Relaxed structures: amorphous Co78B16Cr6

A learned potential made each cell by melting and quenching, and DFT then relaxed it at 0 K.

A cell of the glass, with its volume free (16 B, 78 Co and 6 Cr atoms), relaxed in r2SCAN:
100
Lattice="10.0655 0 0 0 10.0655 0 0 0 10.0655" pbc="T T T"
Cr 5.35 3.026 0.227
Co 7.218 5.182 0.17
Cr 9.187 6.648 0.186
Co 2.9 2.099 0.255
Co 7.017 0.31 0.427
Co 1.101 5.337 0.363
Co 7.053 7.816 0.555
Co 3.054 9.591 0.813
Co 3.432 4.621 1.015
Co 9.076 8.987 1.065
Co 9.114 3.943 1.412
Co 5.439 6.116 1.447
Co 9.553 1.355 1.524
Co 1.342 3.38 1.583
Cr 2.914 7.177 1.581
Co 5.278 8.912 1.667
B 6.782 4.341 1.857
Co 4.783 1.106 2.024
Co 7.24 2.206 2.011
B 3.574 2.803 1.957
Co 1.09 9.186 2.076
B 1.901 5.34 2.281
Co 8.114 5.925 2.263
Co 0.352 6.939 2.276
Co 2.16 1.299 2.44
Co 5.237 3.536 2.733
Co 7.766 0.098 2.756
Co 7.081 7.855 2.994
B 9.234 8.451 3.085
Co 3.972 5.402 3.176
Co 3.204 9.369 3.275
Co 0.183 4.868 3.428
Co 0.073 2.584 3.483
Co 4.702 7.576 3.549
Co 7.782 3.833 3.583
Co 2.557 3.559 3.653
Co 0.151 0.316 3.823
Co 6.215 5.701 3.841
Co 5.772 9.641 3.943
Co 6.142 1.875 4.069
Co 2.089 6.225 4.09
Co 3.864 1.308 4.275
B 1.731 1.652 4.426
Co 8.699 6.5 4.477
Co 0.745 8.131 4.462
B 2.882 8.012 4.67
Co 8.295 1.439 4.828
Co 8.369 9.027 4.787
Co 4.67 3.905 5.007
B 1.13 3.483 5.164
B 7.363 5.009 5.238
Cr 9.133 3.726 5.445
Co 4.21 6.353 5.404
Co 2.145 9.913 5.603
Co 0.485 5.72 5.704
Cr 6.658 7.597 5.741
Co 4.35 8.923 5.784
B 10.048 9.65 5.761
B 5.022 2.061 5.888
Co 6.35 0.397 6.019
Co 0.393 1.61 5.975
Co 2.824 2.46 5.954
Co 6.805 3.083 6.037
Co 2.597 4.766 6.124
Co 2.274 7.3 6.409
Co 5.867 5.298 6.594
Co 9.623 7.767 6.625
Co 8.343 5.438 6.892
Co 8.47 0.22 6.966
Co 4.193 0.777 7.188
Co 0.719 3.704 7.273
Co 4.6 3.387 7.437
B 3.902 5.413 7.426
Co 4.758 7.285 7.485
Co 8.61 2.625 7.585
Co 0.736 9.699 7.716
B 0.152 1.552 7.977
Co 2.063 1.825 7.997
B 1.332 7.849 8.003
Co 6.139 9.143 8.039
Co 0.707 5.966 8.072
Co 6.388 1.606 8.188
B 8.95 6.72 8.236
Co 6.837 4.029 8.305
Co 3.132 8.872 8.257
Co 6.905 6.727 8.451
Co 8.419 8.604 8.693
B 4.134 2.011 8.782
Co 2.658 4.089 8.775
Co 9.142 4.585 8.999
Cr 2.828 6.559 8.991
B 2.995 0.548 9.059
Co 4.995 5.347 9.114
Co 8.924 0.708 9.265
Co 4.904 0.28 9.649
Co 0.404 2.802 9.63
Co 4.788 7.803 9.786
Co 7.892 2.658 9.948
Co 1.06 8.143 9.915
Co 1.057 0.497 10.024

A cell of the glass, with its volume free (16 B, 78 Co and 6 Cr atoms), relaxed in r2SCAN:
100
Lattice="10.0438 0 0 0 10.0438 0 0 0 10.0438" pbc="T T T"
Co 9.991 0.637 0.07
Co 9.034 2.899 0.1
Co 4.126 4.031 0.124
Co 4.488 7.082 0.181
Co 1.604 3.659 0.502
Co 4.897 1.275 0.937
Co 6.529 3.485 0.911
Co 6.973 7.407 0.897
Co 2.426 0.257 1.024
Co 7.597 1.275 0.956
Co 8.173 5.177 1.093
Co 2.417 7.542 1.252
Co 8.389 9.219 1.302
B 9.86 4.134 1.416
Co 0.569 8.792 1.489
Co 0.856 5.794 1.582
Co 4.247 8.936 1.624
Co 2.919 2.379 1.831
Co 5.389 5.56 1.793
B 4.793 3.324 1.943
Co 3.107 4.916 2.054
Co 0.467 1.169 2.218
Co 6.25 9.732 2.23
Co 9.058 7.197 2.324
Co 8.59 2.937 2.492
B 5.634 7.563 2.485
B 7.26 6.293 2.719
Co 6.21 2.071 2.871
Co 1.034 3.478 2.93
Co 6.74 4.34 3.22
Co 3.595 6.934 3.167
Co 2.314 9.215 3.206
Co 8.107 0.75 3.345
Co 4.283 0.799 3.258
Co 9.315 5.105 3.324
Co 1.061 7.226 3.478
Co 9.816 9.333 3.594
Cr 7.4 8.295 3.7
Co 4.055 3.278 3.821
Co 2.215 1.505 3.992
Co 5.811 6.425 4.131
Co 4.779 8.659 4.126
B 4.233 5.222 4.268
Co 2.173 5.313 4.343
Cr 9.932 1.843 4.557
B 1.937 3.337 4.721
B 5.666 2.436 4.801
Co 7.741 2.889 4.766
Cr 6.272 0.365 4.994
Co 7.866 5.66 4.998
B 0.237 6.04 5.031
B 3.205 9.915 4.988
Co 9.279 7.678 5.135
Co 0.145 4.151 5.39
Co 5.762 4.345 5.438
Co 2.439 7.937 5.382
Co 1.11 9.903 5.43
Co 4.067 1.58 5.701
Co 4.242 6.542 5.937
Co 8.642 9.992 5.899
Co 6.651 7.769 5.997
Cr 3.419 4.096 6.094
Co 1.544 2.318 6.389
B 7.73 4.154 6.39
Co 4.498 9.047 6.397
Co 6.655 2.2 6.759
Co 9.112 2.592 6.823
Cr 1.627 5.814 6.793
B 8.438 8.153 6.95
Co 0.477 8.185 7.031
Co 6.407 5.644 7.211
Cr 9.038 5.907 7.165
Co 2.627 0.174 7.316
B 3.294 2.274 7.392
B 0.53 3.952 7.356
Co 6.843 9.652 7.404
Co 0.268 0.468 7.589
Co 4.899 0.811 7.839
Co 4.947 3.454 7.881
Co 2.852 7.685 7.853
Co 5.242 7.737 8.107
Co 4.105 5.65 8.173
Co 2.418 3.923 8.297
Co 8.194 1.283 8.492
Co 7.639 3.828 8.45
B 0.818 6.804 8.482
Co 7.403 7.409 8.513
Co 0.715 2.402 8.734
Co 8.856 9.106 8.817
B 1.741 0.612 9.123
Co 6.191 2.036 9.243
Co 0.071 4.906 9.163
B 8.152 5.696 9.172
Co 3.236 1.888 9.342
Co 1.269 8.703 9.277
Co 3.754 9.395 9.328
Co 6.122 5.424 9.54
Co 2.297 5.962 9.647
Co 6.274 9.493 9.747
Co 9.454 7.123 9.985

A cell of the glass, with its volume free (16 B, 78 Co and 6 Cr atoms), relaxed in r2SCAN:
100
Lattice="10.0526 0 0 0 10.0526 0 0 0 10.0526" pbc="T T T"
Co 9.162 3.463 0.012
Co 5.787 6.867 0.045
Co 8.375 8.043 0.239
Co 3.476 0.44 0.296
Co 5.166 8.98 0.741
Co 7.127 2.584 0.835
Co 1.638 5.626 0.778
Co 1.312 0.422 0.948
Co 7.34 0.101 1.178
Co 1.212 3.041 1.231
B 7.641 6.3 1.181
Co 1.117 7.897 1.195
B 2.837 8.922 1.423
Co 9.21 1.591 1.677
Co 3.31 4.402 1.702
Co 5.345 1.094 1.866
Co 3.657 7.042 1.859
Co 10.001 4.746 2.07
Co 5.697 5.646 2.051
Co 6.846 7.938 2.143
Co 9.474 9.254 2.051
Co 3.06 1.913 2.207
Co 5.316 3.318 2.317
Co 7.765 4.404 2.36
Co 9.164 6.864 2.432
B 1.027 1.494 2.696
Co 4.223 9.345 2.845
Co 1.509 6.321 3.011
B 8.135 0.265 3.127
Co 1.826 9.652 3.076
Cr 7.222 2.119 3.429
Co 9.808 2.958 3.505
B 3.711 3.325 3.61
Co 6.277 9.783 3.728
Co 1.761 4.146 3.831
Co 3.722 5.469 3.844
Co 5.397 7.282 3.859
Co 9.876 0.582 4.124
Co 4.661 1.58 4.11
Co 7.54 6.146 4.073
Co 0.387 8.091 4.13
Co 8.153 8.484 4.095
Co 2.966 7.762 4.181
Co 5.841 4.412 4.328
B 7.902 3.992 4.377
B 3.333 0.034 4.467
Cr 2.114 1.837 4.584
Co 9.67 5.17 4.601
Co 7.864 0.48 5.45
B 5.798 0.497 5.511
Co 8.764 2.636 5.5
Co 1.428 6.553 5.493
Co 3.775 3.476 5.591
Co 4.515 8.716 5.59
Co 1.831 9.43 5.592
B 9.422 9.188 5.663
Co 6.291 2.535 5.821
B 0.625 2.701 5.836
Co 6.143 6.415 5.97
Co 8.714 7.116 5.953
Co 1.553 4.373 6.232
Co 3.889 5.987 6.183
Co 6.691 8.624 6.194
Cr 3.836 0.916 6.38
B 5.432 4.344 6.385
Co 7.737 4.713 6.398
Cr 0.153 0.834 6.814
Co 0.509 8.213 7.048
B 8.177 1.657 7.169
Co 2.867 7.93 7.164
Co 6.429 0.751 7.414
Co 2.138 2.371 7.355
Co 9.908 5.75 7.41
B 2.039 6.012 7.415
Co 9.621 3.221 7.608
Co 8.464 9.183 7.608
Co 4.826 2.737 7.768
Co 3.365 4.444 7.85
Co 5.083 7.396 7.883
Co 5.683 5.118 8.161
Cr 7.541 6.731 8.193
Co 4.485 9.534 8.228
Co 7.164 3.063 8.34
Co 2.007 9.899 8.254
B 3.492 1.274 8.481
B 8.46 4.717 8.466
B 9.465 7.533 8.611
Co 1.277 4.384 8.912
Co 1.343 7.046 8.963
Co 6.666 9.082 9.063
Co 8.367 1.099 9.181
Co 0.678 1.842 9.282
Co 0.021 9.459 9.378
Cr 5.612 1.313 9.571
Co 3.71 5.769 9.689
Co 3.249 8.087 9.656
Co 3.021 2.792 9.785
Co 7.184 4.838 10.043
Co 9.424 5.932 9.982
Co 5.107 3.813 10.051

A cell of the glass, with its volume free (16 B, 78 Co and 6 Cr atoms), relaxed in r2SCAN:
100
Lattice="10.0478 0 0 0 10.0478 0 0 0 10.0478" pbc="T T T"
B 3.439 6.344 0.107
Co 5.348 7.541 0.08
Co 5.416 0.079 0.23
B 9.624 0.341 0.538
B 2.25 3.444 0.502
B 2.511 0.354 0.622
Co 0.151 4.079 0.604
Co 3.622 1.958 0.908
Cr 5.933 3.206 0.889
Co 7.503 7.005 0.922
Co 0.999 1.775 0.984
Co 8.422 2.179 0.976
Co 7.681 9.96 1.009
Co 3.826 4.578 1.136
Co 9.744 6.547 1.403
Co 1.124 9.097 1.586
Co 7.915 4.626 1.76
Co 1.856 5.758 1.811
Co 3.629 7.275 1.876
Co 3.911 9.737 1.964
Co 5.759 5.915 2.081
Co 6.037 8.49 2.216
Co 6.019 1.137 2.321
B 9.786 2.942 2.315
Co 8.86 8.512 2.437
Cr 1.852 3.427 2.618
Co 9.607 0.853 2.68
Co 2.16 0.886 3.004
Co 9.773 4.886 3.045
Co 4.093 2.294 3.172
Cr 5.947 3.77 3.242
Co 7.92 2.378 3.271
Co 3.811 5.081 3.398
Co 7.794 6.538 3.511
Co 0.54 7.079 3.474
Co 2.673 8.66 3.646
B 2.631 6.696 3.829
Co 7.329 9.81 3.755
Co 4.795 7.361 3.862
Co 0.501 9.354 4.055
Co 4.749 9.885 4.108
Co 9.923 2.987 4.431
Co 1.7 5.063 4.594
B 0.763 1.189 4.652
Co 7.843 4.229 4.733
Co 6.183 1.739 4.854
Co 2.195 2.633 4.865
Co 5.796 5.588 4.916
B 4 1.568 5.046
Co 8.82 0.857 5.137
Co 8.772 8.329 5.062
Co 4.319 3.593 5.218
Co 6.266 8.414 5.43
Co 2.434 0.231 5.458
Cr 9.628 5.636 5.469
Cr 1.406 7.641 5.625
B 6.262 3.621 5.702
Co 3.574 5.978 5.726
Co 3.894 8.223 5.828
B 0.727 3.901 5.987
Co 7.567 6.518 5.99
Co 4.715 0.275 6.453
Co 0.618 1.983 6.63
Co 0.395 9.647 6.557
Co 7.131 0.186 6.732
Co 8.228 2.484 6.662
Co 3.294 2.131 6.915
Co 2.412 4.256 7.035
Co 5.676 2.375 7.195
Co 4.808 4.651 7.227
Co 5.599 6.812 7.154
Co 7.147 4.529 7.271
B 8.818 5.763 7.429
Cr 1.129 6.307 7.391
Co 8.923 7.852 7.359
B 1.986 0.692 7.476
Co 2.429 8.724 7.636
Co 9.95 4.13 7.802
Co 4.845 8.708 8.129
Co 8.955 0.152 8.197
Co 3.496 6.593 8.165
B 0.528 8.379 8.244
B 5.67 0.533 8.252
Co 7.371 6.647 8.671
Co 3.54 0.721 8.816
Co 1.77 2.492 8.801
B 6.09 3.475 8.799
Co 7.085 8.957 8.89
Co 7.198 1.673 8.998
Co 9.54 2.163 9.012
Co 3.937 3.434 9.006
Co 1.137 0.013 9.242
B 5.173 1.908 9.317
Co 9.58 6.059 9.264
Co 1.989 5.031 9.374
Co 7.989 4.165 9.484
Co 5.531 5.344 9.468
Co 1.491 7.341 9.785
Co 9.308 8.464 9.889
Co 3.315 8.635 9.95
